Relaxed structures: P63/mmc C(0001) on P21/c CaTiSiO5(100)

12 cells of C(0001) on 1 of CaTiSiO5(100), with [1-210] along [001]; the film is strained by +2.3% and −4.8% in the plane and −0.4% along its normal. The learned potential PET-MAD placed the film on the substrate, for up to three pairs of terminations. DFT then relaxed up to 6 Å on each side of the interface, with the rest of the substrate held and the rest of the film rigid, and the same atoms of each slab alone.

The interface (96 C, 16 Ca, 80 O, 16 Si and 16 Ti atoms), relaxed in r2SCAN+rVV10:
224
Lattice="7.0119 0 0 0 8.7017 0 0 0 50.4" pbc="T T F"
O 0.198 1.559 7.091
O 3.708 2.79 7.09
O 5.873 4.604 7.527
O 2.366 8.45 7.529
O 1.165 5.968 7.63
O 4.672 7.085 7.63
Ca 4.821 0.829 7.805
Ca 1.313 3.523 7.805
Si 1.027 0.584 8.04
Si 4.535 3.767 8.04
Ti 6.33 6.336 8.142
Ti 2.823 6.716 8.142
O 3.45 4.867 8.638
O 6.955 8.186 8.642
O 1.668 1.575 9.198
O 5.175 2.78 9.201
O 6.137 5.946 9.936
O 2.632 7.106 9.936
O 4.487 0.313 10.361
O 0.981 4.038 10.36
Ti 1.521 2.189 10.988
Ti 5.027 2.162 10.988
Si 6.801 4.906 11.048
Ca 3.282 5.022 11.04
Ca 6.786 8.029 11.04
Si 3.295 8.146 11.048
O 6.761 1.561 11.074
O 3.255 2.789 11.072
O 2.074 0.327 11.648
O 5.58 4.024 11.65
O 0.412 5.953 12.125
O 3.918 7.1 12.125
O 4.795 1.602 12.916
O 1.289 2.749 12.916
O 3.149 4.681 13.401
O 6.655 8.371 13.401
Si 5.455 0.595 14.021
Ca 1.965 0.704 14.017
Ca 5.471 3.647 14.017
Si 1.949 3.756 14.021
O 5.459 5.907 14.014
Ti 0.205 6.531 14.017
Ti 3.711 6.522 14.017
O 1.953 7.146 14.014
O 0.751 4.685 14.64
O 4.257 8.368 14.64
O 6.109 1.603 15.13
O 2.603 2.748 15.13
O 3.489 5.954 15.905
O 6.995 7.099 15.905
O 1.835 0.334 16.395
O 5.341 4.017 16.395
O 4.139 1.556 17.021
Ti 2.381 2.18 17.018
Ti 5.887 2.171 17.018
O 0.633 2.795 17.021
Si 4.143 4.946 17.013
Ca 0.621 5.055 17.018
Ca 4.127 7.998 17.018
Si 0.637 8.107 17.013
O 6.449 0.331 17.633
O 2.943 4.02 17.633
O 4.803 5.953 18.119
O 1.297 7.1 18.119
O 2.174 1.602 18.91
O 5.68 2.749 18.91
O 0.528 4.681 19.395
O 4.035 8.371 19.395
Si 2.835 0.595 20.016
Ca 6.356 0.704 20.011
Ca 2.85 3.647 20.011
Si 6.34 3.756 20.016
O 2.838 5.907 20.008
Ti 1.09 6.522 20.011
Ti 4.596 6.531 20.011
O 6.344 7.146 20.008
O 5.142 4.685 20.634
O 1.636 8.368 20.634
O 3.488 1.603 21.124
O 6.994 2.748 21.124
O 0.868 5.954 21.899
O 4.374 7.099 21.899
O 6.226 0.334 22.389
O 2.72 4.017 22.389
O 1.519 1.556 23.015
Ti 3.267 2.171 23.012
Ti 6.772 2.18 23.012
O 5.025 2.795 23.015
Si 1.522 4.946 23.008
Ca 5.012 5.055 23.012
Ca 1.506 7.998 23.012
Si 5.028 8.107 23.008
O 3.828 0.331 23.628
O 0.322 4.02 23.628
O 2.182 5.953 24.113
O 5.688 7.1 24.113
O 6.548 1.612 24.92
O 3.041 2.739 24.92
O 4.891 4.673 25.383
O 1.385 8.379 25.384
Si 0.164 0.558 25.993
Ca 3.708 0.68 26.001
Ca 0.204 3.67 26
Si 3.67 3.793 25.991
O 0.206 5.905 25.972
Ti 1.944 6.518 26.038
Ti 5.45 6.536 26.039
O 3.712 7.148 25.969
O 2.475 4.664 26.674
O 5.98 8.388 26.674
O 0.816 1.584 27.122
O 4.321 2.765 27.121
O 5.284 5.916 27.83
O 1.785 7.135 27.831
O 3.521 0.51 28.4
O 0.016 3.838 28.395
Ti 0.609 1.973 28.924
Ti 4.115 2.376 28.921
Si 5.936 4.934 28.982
Si 2.43 8.116 28.988
Ca 2.12 5.171 29.249
Ca 5.626 7.88 29.26
O 5.803 1.615 29.409
O 2.299 2.734 29.413
O 1.1 0.251 29.522
O 4.609 4.098 29.522
O 6.762 5.924 29.921
O 3.25 7.127 29.934
C 1.578 0.998 32.726
C 3.913 0.998 32.743
C 6.253 1.005 32.671
C 0.412 1.746 32.674
C 2.745 1.744 32.748
C 5.081 1.745 32.701
C 0.402 3.179 32.677
C 5.082 3.176 32.713
C 1.574 3.921 32.72
C 6.246 3.927 32.691
C 1.575 5.354 32.748
C 6.25 5.357 32.716
C 0.407 6.1 32.727
C 5.079 6.095 32.729
C 0.407 7.528 32.712
C 5.083 7.527 32.713
C 1.577 8.268 32.749
C 6.251 8.275 32.677
C 2.743 3.176 32.751
C 3.913 3.919 32.753
C 3.912 5.351 32.764
C 2.744 6.098 32.78
C 2.745 7.529 32.79
C 3.913 8.269 32.76
C 0.397 0.308 36.099
C 2.734 0.306 36.118
C 5.074 0.309 36.102
C 0.399 1.74 36.095
C 2.736 1.737 36.115
C 5.071 1.741 36.1
C 1.568 2.482 36.106
C 3.902 2.485 36.111
C 6.241 2.482 36.093
C 1.565 3.914 36.108
C 3.905 3.916 36.114
C 6.242 3.914 36.095
C 0.398 4.659 36.1
C 2.735 4.657 36.117
C 5.075 4.66 36.103
C 0.399 6.091 36.101
C 2.737 6.089 36.12
C 5.071 6.092 36.106
C 1.569 6.833 36.113
C 3.903 6.836 36.115
C 6.241 6.833 36.096
C 1.565 8.265 36.111
C 3.905 8.268 36.115
C 6.241 8.265 36.095
C 1.561 1.023 39.464
C 3.898 1.023 39.464
C 6.235 1.023 39.464
C 0.392 1.763 39.464
C 2.729 1.763 39.464
C 5.067 1.763 39.464
C 0.392 3.198 39.464
C 2.729 3.198 39.464
C 5.067 3.198 39.464
C 1.561 3.938 39.464
C 3.898 3.938 39.464
C 6.235 3.938 39.464
C 1.561 5.374 39.464
C 3.898 5.374 39.464
C 6.235 5.374 39.464
C 0.392 6.113 39.464
C 2.729 6.113 39.464
C 5.067 6.113 39.464
C 0.392 7.549 39.464
C 2.729 7.549 39.464
C 5.067 7.549 39.464
C 1.561 8.289 39.464
C 3.898 8.289 39.464
C 6.235 8.289 39.464
C 0.364 0.399 43.053
C 2.701 0.399 43.053
C 5.039 0.399 43.053
C 0.364 1.834 43.053
C 2.701 1.834 43.053
C 5.039 1.834 43.053
C 1.533 2.575 43.053
C 3.87 2.575 43.053
C 6.207 2.575 43.053
C 1.533 4.01 43.053
C 3.87 4.01 43.053
C 6.207 4.01 43.053
C 0.364 4.75 43.053
C 2.701 4.75 43.053
C 5.039 4.75 43.053
C 0.364 6.185 43.053
C 2.701 6.185 43.053
C 5.039 6.185 43.053
C 1.533 6.925 43.053
C 3.87 6.925 43.053
C 6.207 6.925 43.053
C 1.533 8.361 43.053
C 3.87 8.361 43.053
C 6.207 8.361 43.053

The slab of P21/c CaTiSiO5(100) alone (16 Ca, 80 O, 16 Si and 16 Ti atoms), relaxed in r2SCAN+rVV10:
128
Lattice="7.0119 0 0 0 8.7017 0 0 0 35.84" pbc="T T F"
O 0.198 1.559 6.5
O 3.708 2.79 6.5
O 5.873 4.604 6.937
O 2.366 8.45 6.939
O 1.165 5.968 7.04
O 4.672 7.085 7.04
Ca 4.821 0.829 7.215
Ca 1.313 3.523 7.215
Si 4.535 3.767 7.45
Si 1.027 0.584 7.45
Ti 6.33 6.336 7.552
Ti 2.823 6.716 7.552
O 3.45 4.867 8.048
O 6.955 8.186 8.052
O 1.668 1.575 8.608
O 5.175 2.78 8.611
O 6.137 5.946 9.346
O 2.632 7.106 9.346
O 4.487 0.313 9.771
O 0.981 4.038 9.77
Ti 1.521 2.189 10.398
Ti 5.027 2.162 10.399
Ca 6.786 8.029 10.45
O 6.761 1.561 10.484
O 3.255 2.789 10.482
Si 6.801 4.906 10.458
Ca 3.282 5.022 10.45
Si 3.295 8.146 10.458
O 2.074 0.327 11.058
O 5.58 4.024 11.06
O 0.412 5.953 11.535
O 3.918 7.1 11.535
O 4.795 1.602 12.326
O 1.289 2.749 12.326
O 3.149 4.681 12.811
O 6.655 8.371 12.811
Si 5.455 0.595 13.431
Ca 1.965 0.704 13.427
Ca 5.471 3.647 13.427
Si 1.949 3.756 13.431
O 5.459 5.907 13.424
Ti 0.205 6.531 13.427
Ti 3.711 6.522 13.427
O 1.953 7.146 13.424
O 0.751 4.685 14.05
O 4.257 8.368 14.05
O 6.109 1.603 14.539
O 2.603 2.748 14.539
O 3.489 5.954 15.315
O 6.995 7.099 15.315
O 1.835 0.334 15.805
O 5.341 4.017 15.805
O 4.139 1.556 16.431
Ti 2.381 2.18 16.428
Ti 5.887 2.171 16.428
O 0.633 2.795 16.431
Si 4.143 4.946 16.423
Ca 0.621 5.055 16.428
Ca 4.127 7.998 16.428
Si 0.637 8.107 16.423
O 6.449 0.331 17.043
O 2.943 4.02 17.043
O 4.803 5.953 17.529
O 1.297 7.1 17.529
O 2.174 1.602 18.32
O 5.68 2.749 18.32
O 0.528 4.681 18.805
O 4.035 8.371 18.805
Si 2.835 0.595 19.425
Ca 6.356 0.704 19.421
Ca 2.85 3.647 19.421
Si 6.34 3.756 19.425
O 2.838 5.907 19.418
Ti 1.09 6.522 19.421
Ti 4.596 6.531 19.421
O 6.344 7.146 19.418
O 5.142 4.685 20.044
O 1.636 8.368 20.044
O 3.488 1.603 20.534
O 6.994 2.748 20.534
O 0.868 5.954 21.309
O 4.374 7.099 21.309
O 6.226 0.334 21.799
O 2.72 4.017 21.799
O 1.519 1.556 22.425
Ti 3.267 2.171 22.422
Ti 6.772 2.18 22.422
O 5.025 2.795 22.425
Si 1.522 4.946 22.417
Ca 5.012 5.055 22.422
Ca 1.506 7.998 22.422
Si 5.028 8.107 22.417
O 3.828 0.331 23.038
O 0.322 4.02 23.038
O 2.182 5.953 23.523
O 5.688 7.1 23.523
O 6.543 1.607 24.324
O 3.036 2.744 24.324
O 4.891 4.677 24.784
O 1.385 8.375 24.784
Si 0.168 0.558 25.395
Ca 3.698 0.679 25.403
Ca 0.194 3.671 25.402
Si 3.674 3.793 25.395
O 0.211 5.905 25.377
Ti 1.942 6.516 25.444
Ti 5.448 6.537 25.444
O 3.717 7.148 25.377
O 2.484 4.664 26.084
O 5.99 8.388 26.084
O 0.834 1.592 26.509
O 4.339 2.759 26.509
O 5.297 5.919 27.237
O 1.791 7.134 27.237
O 3.527 0.51 27.797
O 0.021 3.84 27.795
Ti 0.633 1.98 28.307
Ti 4.139 2.371 28.307
Si 5.944 4.935 28.396
Si 2.438 8.118 28.396
Ca 2.148 5.178 28.63
Ca 5.655 7.875 28.63
O 5.812 1.615 28.798
O 2.306 2.737 28.798
O 1.105 0.258 28.915
O 4.611 4.093 28.915
O 6.76 5.915 29.351
O 3.252 7.137 29.353

The strained slab of P63/mmc C(0001) alone (96 C atoms), relaxed in r2SCAN+rVV10:
96
Lattice="7.0119 0 0 0 8.7017 0 0 0 24" pbc="T T F"
C 1.592 0.985 7.042
C 3.929 0.985 7.042
C 6.266 0.984 7.041
C 0.423 1.728 7.042
C 2.76 1.729 7.041
C 5.098 1.729 7.041
C 0.422 3.16 7.042
C 2.758 3.16 7.042
C 5.096 3.16 7.042
C 1.589 3.904 7.041
C 3.928 3.904 7.042
C 6.265 3.903 7.041
C 1.591 5.335 7.041
C 3.928 5.336 7.041
C 6.266 5.335 7.042
C 0.422 6.08 7.041
C 2.759 6.08 7.042
C 5.097 6.079 7.041
C 0.423 7.512 7.042
C 2.76 7.511 7.042
C 5.097 7.51 7.042
C 1.591 8.256 7.041
C 3.929 8.255 7.042
C 6.266 8.254 7.041
C 0.424 0.276 10.394
C 2.761 0.278 10.395
C 5.098 0.279 10.395
C 0.424 1.708 10.395
C 2.763 1.71 10.395
C 5.1 1.71 10.395
C 1.593 2.453 10.395
C 3.932 2.454 10.395
C 6.269 2.454 10.395
C 1.595 3.885 10.396
C 3.931 3.885 10.396
C 6.268 3.885 10.396
C 0.426 4.627 10.395
C 2.763 4.629 10.395
C 5.1 4.629 10.394
C 0.424 6.059 10.395
C 2.762 6.061 10.394
C 5.1 6.06 10.395
C 1.593 6.803 10.395
C 3.931 6.805 10.395
C 6.268 6.805 10.395
C 1.593 8.235 10.396
C 3.929 8.237 10.395
C 6.266 8.237 10.396
C 1.597 0.954 13.735
C 3.934 0.954 13.735
C 6.272 0.954 13.735
C 0.428 1.693 13.735
C 2.765 1.693 13.735
C 5.103 1.693 13.735
C 0.428 3.129 13.735
C 2.766 3.129 13.735
C 5.103 3.129 13.735
C 1.597 3.869 13.735
C 3.934 3.869 13.735
C 6.271 3.869 13.735
C 1.597 5.304 13.735
C 3.934 5.304 13.735
C 6.272 5.304 13.735
C 0.428 6.044 13.735
C 2.765 6.044 13.735
C 5.103 6.044 13.735
C 0.428 7.48 13.735
C 2.766 7.48 13.735
C 5.103 7.48 13.735
C 1.597 8.22 13.735
C 3.934 8.22 13.735
C 6.271 8.22 13.735
C 0.4 0.33 17.324
C 2.738 0.33 17.324
C 5.075 0.33 17.324
C 0.4 1.765 17.324
C 2.738 1.765 17.324
C 5.075 1.765 17.324
C 1.569 2.505 17.324
C 3.906 2.505 17.324
C 6.244 2.505 17.324
C 1.569 3.941 17.324
C 3.906 3.941 17.324
C 6.244 3.941 17.324
C 0.4 4.681 17.324
C 2.738 4.681 17.324
C 5.075 4.681 17.324
C 0.4 6.116 17.324
C 2.738 6.116 17.324
C 5.075 6.116 17.324
C 1.569 6.856 17.324
C 3.906 6.856 17.324
C 6.244 6.856 17.324
C 1.569 8.291 17.324
C 3.906 8.291 17.324
C 6.244 8.291 17.324

The interface (96 C, 16 Ca, 80 O, 16 Si and 16 Ti atoms), relaxed in r2SCAN+rVV10:
224
Lattice="7.0119 0 0 0 8.7017 0 0 0 50.4" pbc="T T F"
O 5.903 5.907 7.088
O 2.403 7.143 7.085
O 4.569 0.252 7.528
O 1.061 4.1 7.529
O 6.87 1.618 7.632
O 3.364 2.733 7.632
Ca 3.505 5.179 7.804
Ca 7.008 7.874 7.804
Si 6.732 4.934 8.039
Si 3.228 8.118 8.038
Ti 5.02 1.986 8.145
Ti 1.514 2.365 8.145
O 2.146 0.518 8.637
O 5.651 3.833 8.642
O 0.361 5.928 9.195
O 3.869 7.129 9.198
O 4.829 1.597 9.94
O 1.324 2.753 9.94
O 3.18 4.66 10.363
O 6.685 8.393 10.363
Ca 1.98 0.671 11.039
Ca 5.484 3.678 11.039
Ti 0.22 6.543 10.985
Ti 3.726 6.509 10.986
Si 5.491 0.556 11.052
Si 1.985 3.796 11.052
O 5.454 5.911 11.069
O 1.948 7.141 11.066
O 0.764 4.679 11.65
O 4.27 8.374 11.652
O 6.109 1.603 12.133
O 2.603 2.748 12.133
O 3.489 5.954 12.909
O 6.995 7.099 12.909
O 1.835 0.334 13.399
O 5.341 4.017 13.399
O 4.139 1.556 14.024
Ti 2.381 2.18 14.021
Ti 5.887 2.171 14.021
O 0.633 2.795 14.024
Si 4.143 4.946 14.017
Ca 0.621 5.055 14.021
Ca 4.127 7.998 14.021
Si 0.637 8.107 14.017
O 6.449 0.331 14.637
O 2.943 4.02 14.637
O 4.803 5.953 15.122
O 1.297 7.1 15.122
O 2.174 1.602 15.913
O 5.68 2.749 15.913
O 0.528 4.681 16.399
O 4.035 8.371 16.399
Si 2.835 0.595 17.019
Ca 6.356 0.704 17.014
Ca 2.85 3.647 17.014
Si 6.34 3.756 17.019
O 2.838 5.907 17.011
Ti 1.09 6.522 17.014
Ti 4.596 6.531 17.014
O 6.344 7.146 17.011
O 5.142 4.685 17.637
O 1.636 8.368 17.637
O 3.488 1.603 18.127
O 6.994 2.748 18.127
O 0.868 5.954 18.903
O 4.374 7.099 18.903
O 6.226 0.334 19.392
O 2.72 4.017 19.392
O 1.519 1.556 20.018
Ti 3.267 2.171 20.015
Ti 6.772 2.18 20.015
O 5.025 2.795 20.018
Si 1.522 4.946 20.011
Ca 5.012 5.055 20.016
Ca 1.506 7.998 20.016
Si 5.028 8.107 20.011
O 3.828 0.331 20.631
O 0.322 4.02 20.631
O 2.182 5.953 21.116
O 5.688 7.1 21.116
O 6.566 1.602 21.907
O 3.06 2.749 21.907
O 4.92 4.681 22.393
O 1.414 8.371 22.393
Si 0.214 0.595 23.013
Ca 3.736 0.704 23.008
Ca 0.23 3.647 23.008
Si 3.72 3.756 23.013
O 0.217 5.907 23.005
Ti 1.975 6.531 23.008
Ti 5.481 6.522 23.008
O 3.723 7.146 23.005
O 2.521 4.685 23.631
O 6.027 8.368 23.631
O 0.868 1.603 24.121
O 4.374 2.748 24.121
O 5.24 5.962 24.914
O 1.735 7.092 24.915
O 3.582 0.325 25.376
O 0.076 4.028 25.375
O 5.906 1.554 25.97
Ti 0.629 2.166 26.034
Ti 4.135 2.186 26.034
O 2.4 2.799 25.975
Si 5.869 4.908 25.987
Ca 2.396 5.034 25.996
Ca 5.899 8.022 25.997
Si 2.362 8.146 25.988
O 1.165 0.312 26.669
O 4.673 4.04 26.669
O 6.522 5.937 27.115
O 3.017 7.118 27.117
O 3.979 1.566 27.825
O 0.461 2.79 27.823
O 2.216 4.868 28.387
O 5.725 8.191 28.393
Ti 6.319 6.327 28.912
Ti 2.813 6.73 28.916
Si 4.632 0.587 28.978
Si 1.125 3.768 28.97
Ca 0.822 0.824 29.24
Ca 4.326 3.532 29.226
O 4.503 5.967 29.402
O 0.996 7.09 29.403
O 6.816 4.607 29.521
O 3.306 8.451 29.519
O 5.457 1.575 29.92
O 1.958 2.776 29.902
C 2.844 5.662 32.638
C 2.846 7.095 32.638
C 1.677 7.841 32.647
C 1.677 0.573 32.654
C 4.016 0.57 32.718
C 0.505 1.315 32.706
C 2.849 1.315 32.673
C 0.507 2.747 32.725
C 2.842 2.744 32.688
C 1.675 3.49 32.692
C 4.013 3.487 32.71
C 1.672 4.921 32.667
C 4.015 4.92 32.68
C 6.349 4.919 32.746
C 0.503 5.664 32.704
C 5.183 5.666 32.724
C 0.509 7.096 32.695
C 5.182 7.098 32.726
C 4.013 7.841 32.69
C 6.352 7.842 32.739
C 6.348 0.571 32.756
C 5.181 1.315 32.775
C 5.183 2.744 32.764
C 6.351 3.488 32.758
C 2.836 1.334 36.045
C 1.668 2.079 36.047
C 1.67 3.511 36.048
C 2.841 4.252 36.046
C 2.838 5.684 36.042
C 1.671 6.429 36.041
C 1.672 7.861 36.044
C 2.841 8.603 36.044
C 0.5 1.333 36.058
C 5.174 1.335 36.075
C 4.004 2.078 36.063
C 6.343 2.078 36.076
C 4.01 3.51 36.062
C 6.342 3.51 36.076
C 0.5 4.252 36.06
C 5.176 4.257 36.074
C 0.504 5.684 36.057
C 5.176 5.689 36.07
C 4.006 6.429 36.057
C 6.347 6.427 36.071
C 4.01 7.861 36.06
C 6.345 7.859 36.073
C 0.502 8.602 36.057
C 5.178 8.605 36.075
C 1.683 0.63 39.383
C 4.021 0.63 39.383
C 6.358 0.63 39.383
C 0.515 1.37 39.383
C 2.852 1.37 39.383
C 5.189 1.37 39.383
C 0.515 2.805 39.383
C 2.852 2.805 39.383
C 5.189 2.805 39.383
C 1.683 3.545 39.383
C 4.021 3.545 39.383
C 6.358 3.545 39.383
C 1.683 4.981 39.383
C 4.021 4.981 39.383
C 6.358 4.981 39.383
C 0.515 5.721 39.383
C 2.852 5.721 39.383
C 5.189 5.721 39.383
C 0.515 7.156 39.383
C 2.852 7.156 39.383
C 5.189 7.156 39.383
C 1.683 7.896 39.383
C 4.021 7.896 39.383
C 6.358 7.896 39.383
C 0.487 0.006 42.972
C 2.824 0.006 42.972
C 5.162 0.006 42.972
C 0.487 1.442 42.972
C 2.824 1.442 42.972
C 5.162 1.442 42.972
C 1.656 2.182 42.972
C 3.993 2.182 42.972
C 6.33 2.182 42.972
C 1.656 3.617 42.972
C 3.993 3.617 42.972
C 6.33 3.617 42.972
C 0.487 4.357 42.972
C 2.824 4.357 42.972
C 5.162 4.357 42.972
C 0.487 5.792 42.972
C 2.824 5.792 42.972
C 5.162 5.792 42.972
C 1.656 6.533 42.972
C 3.993 6.533 42.972
C 6.33 6.533 42.972
C 1.656 7.968 42.972
C 3.993 7.968 42.972
C 6.33 7.968 42.972

The slab of P21/c CaTiSiO5(100) alone (16 Ca, 80 O, 16 Si and 16 Ti atoms), relaxed in r2SCAN+rVV10:
128
Lattice="7.0119 0 0 0 8.7017 0 0 0 36" pbc="T T F"
O 5.903 5.907 6.578
O 2.403 7.143 6.575
O 4.569 0.252 7.018
O 1.061 4.1 7.019
O 6.87 1.618 7.122
O 3.364 2.733 7.122
Ca 3.505 5.179 7.293
Ca 7.008 7.874 7.294
Si 6.732 4.934 7.529
Si 3.228 8.118 7.527
Ti 5.02 1.986 7.635
Ti 1.514 2.365 7.635
O 2.146 0.518 8.127
O 5.651 3.833 8.132
O 0.361 5.928 8.685
O 3.869 7.129 8.688
O 4.829 1.597 9.429
O 1.324 2.753 9.43
O 3.18 4.66 9.853
O 6.685 8.393 9.852
Si 5.491 0.556 10.542
Ca 1.98 0.671 10.529
Ca 5.484 3.678 10.528
Si 1.985 3.796 10.542
Ti 0.22 6.543 10.476
Ti 3.726 6.509 10.476
O 5.454 5.911 10.559
O 1.948 7.141 10.556
O 0.764 4.679 11.139
O 4.27 8.374 11.142
O 6.109 1.603 11.623
O 2.603 2.748 11.623
O 3.489 5.954 12.399
O 6.995 7.099 12.399
O 1.835 0.334 12.888
O 5.341 4.017 12.888
O 4.139 1.556 13.514
Ti 2.381 2.18 13.511
Ti 5.887 2.171 13.511
O 0.633 2.795 13.514
Si 4.143 4.946 13.507
Ca 0.621 5.055 13.511
Ca 4.127 7.998 13.511
Si 0.637 8.107 13.507
O 6.449 0.331 14.127
O 2.943 4.02 14.127
O 4.803 5.953 14.612
O 1.297 7.1 14.612
O 2.174 1.602 15.403
O 5.68 2.749 15.403
O 0.528 4.681 15.889
O 4.035 8.371 15.889
Si 2.835 0.595 16.509
Ca 6.356 0.704 16.504
Ca 2.85 3.647 16.504
Si 6.34 3.756 16.509
O 2.838 5.907 16.501
Ti 1.09 6.522 16.504
Ti 4.596 6.531 16.504
O 6.344 7.146 16.501
O 5.142 4.685 17.127
O 1.636 8.368 17.127
O 3.488 1.603 17.617
O 6.994 2.748 17.617
O 0.868 5.954 18.393
O 4.374 7.099 18.393
O 6.226 0.334 18.882
O 2.72 4.017 18.882
O 1.519 1.556 19.508
Ti 3.267 2.171 19.505
Ti 6.772 2.18 19.505
O 5.025 2.795 19.508
Si 1.522 4.946 19.501
Ca 5.012 5.055 19.505
Ca 1.506 7.998 19.505
Si 5.028 8.107 19.501
O 3.828 0.331 20.121
O 0.322 4.02 20.121
O 2.182 5.953 20.606
O 5.688 7.1 20.606
O 6.566 1.602 21.397
O 3.06 2.749 21.397
O 4.92 4.681 21.883
O 1.414 8.371 21.883
Si 0.214 0.595 22.503
Ca 3.736 0.704 22.498
Ca 0.23 3.647 22.498
Si 3.72 3.756 22.503
O 0.217 5.907 22.495
Ti 1.975 6.531 22.498
Ti 5.481 6.522 22.498
O 3.723 7.146 22.495
O 2.521 4.685 23.121
O 6.027 8.368 23.121
O 0.868 1.603 23.611
O 4.374 2.748 23.611
O 5.236 5.958 24.399
O 1.73 7.095 24.399
O 3.58 0.327 24.863
O 0.073 4.024 24.862
O 5.908 1.553 25.463
Ti 0.629 2.165 25.527
Ti 4.135 2.186 25.527
O 2.402 2.798 25.462
Si 5.867 4.908 25.473
Ca 2.383 5.03 25.486
Ca 5.89 8.022 25.485
Si 2.361 8.145 25.473
O 1.17 0.312 26.163
O 4.676 4.039 26.163
O 6.532 5.942 26.589
O 3.025 7.111 26.589
O 3.982 1.568 27.321
O 0.477 2.784 27.32
O 2.215 4.861 27.879
O 5.721 8.191 27.878
Ti 6.329 6.329 28.387
Ti 2.823 6.724 28.388
Si 4.631 0.584 28.478
Si 1.125 3.767 28.479
Ca 0.833 0.827 28.712
Ca 4.339 3.524 28.712
O 4.5 5.965 28.879
O 0.994 7.088 28.878
O 6.805 4.61 28.998
O 3.3 8.443 28.997
O 5.447 1.565 29.434
O 1.94 2.786 29.435
